Relaxed structures from a DFT study of anatase TiO2 with 1 In for Ti and 1 P for Ti in 8 formula units; lowest arrangement found, stress-free

They can include metastable forms, forms that only their symmetry keeps from distorting, and reference structures, such as a clean host or a free molecule. Many lattices were held, and may come from another functional. Learned potentials proposed many of the starting structures, and made any amorphous part.

A crystal, started in the anatase structure (InTi6PO16), relaxed in PBEsol with the lattice free:
{"group": "Cm", "cell": {"a": 7.549, "b": 7.297, "c": 10.016, "beta": 90.29}, "sites": [["In", "2a", 0.019, 0, 0.0095], ["O", "2a", 0.0068, 0, 0.8079], ["O", "2a", 0.0183, 0.5, 0.2058], ["O", "2a", 0.0212, 0, 0.2209], ["O", "2a", 0.2031, 0.5, 0.4571], ["O", "2a", 0.2451, 0.5, 0.0689], ["O", "2a", 0.2541, 0, 0.468], ["O", "2a", 0.2893, 0, 0.069], ["O", "2a", 0.4577, 0, 0.7479], ["O", "4b", 0.0161, 0.3118, 0.9605], ["O", "4b", 0.24, 0.2753, 0.7072], ["O", "4b", 0.2814, 0.2505, 0.3122], ["O", "4b", 0.491, 0.2774, 0.5534], ["P", "2a", 0.015, 0.5, 0.0413], ["Ti", "2a", 0.2634, 0, 0.2678], ["Ti", "2a", 0.2733, 0.5, 0.2635], ["Ti", "4b", 0.2397, 0.2535, 0.5149], ["Ti", "4b", 0.4932, 0.2428, 0.7476]]}

A crystal, started in the anatase structure (InTi6PO16), relaxed in r2SCAN+rVV10 with the lattice free:
{"group": "Cm", "cell": {"a": 7.545, "b": 7.28, "c": 9.992, "beta": 90.03}, "sites": [["In", "2a", 0.022, 0, 0.9907], ["O", "2a", 0.0057, 0, 0.1925], ["O", "2a", 0.0191, 0.5, 0.795], ["O", "2a", 0.022, 0, 0.7788], ["O", "2a", 0.1985, 0.5, 0.5436], ["O", "2a", 0.2469, 0.5, 0.9326], ["O", "2a", 0.2534, 0, 0.5315], ["O", "2a", 0.2913, 0, 0.9323], ["O", "2a", 0.4432, 0, 0.251], ["O", "4b", 0.0185, 0.3118, 0.0384], ["O", "4b", 0.2347, 0.2818, 0.2923], ["O", "4b", 0.2814, 0.2505, 0.6885], ["O", "4b", 0.4877, 0.2789, 0.4461], ["P", "2a", 0.0168, 0.5, 0.9587], ["Ti", "2a", 0.2641, 0, 0.7327], ["Ti", "2a", 0.2736, 0.5, 0.7377], ["Ti", "4b", 0.2366, 0.2542, 0.4848], ["Ti", "4b", 0.4887, 0.2422, 0.2517]]}

A crystal, started in the anatase structure (InTi6PO16), relaxed in LDA with the lattice free:
{"group": "Cm", "cell": {"a": 7.465, "b": 7.209, "c": 9.951, "beta": 90.24}, "sites": [["In", "2a", 0.0256, 0, 0.0087], ["O", "2a", 0.0059, 0, 0.8072], ["O", "2a", 0.0238, 0.5, 0.2053], ["O", "2a", 0.0274, 0, 0.22], ["O", "2a", 0.1934, 0.5, 0.4533], ["O", "2a", 0.2461, 0, 0.468], ["O", "2a", 0.2507, 0.5, 0.068], ["O", "2a", 0.2948, 0, 0.0686], ["O", "2a", 0.44, 0, 0.7523], ["O", "4b", 0.0214, 0.3102, 0.9595], ["O", "4b", 0.2344, 0.2837, 0.7067], ["O", "4b", 0.2915, 0.2507, 0.3139], ["O", "4b", 0.4862, 0.2773, 0.5544], ["P", "2a", 0.0205, 0.5, 0.0405], ["Ti", "2a", 0.2691, 0, 0.2688], ["Ti", "2a", 0.2782, 0.5, 0.2632], ["Ti", "4b", 0.2351, 0.2549, 0.5148], ["Ti", "4b", 0.4881, 0.2426, 0.7485]]}
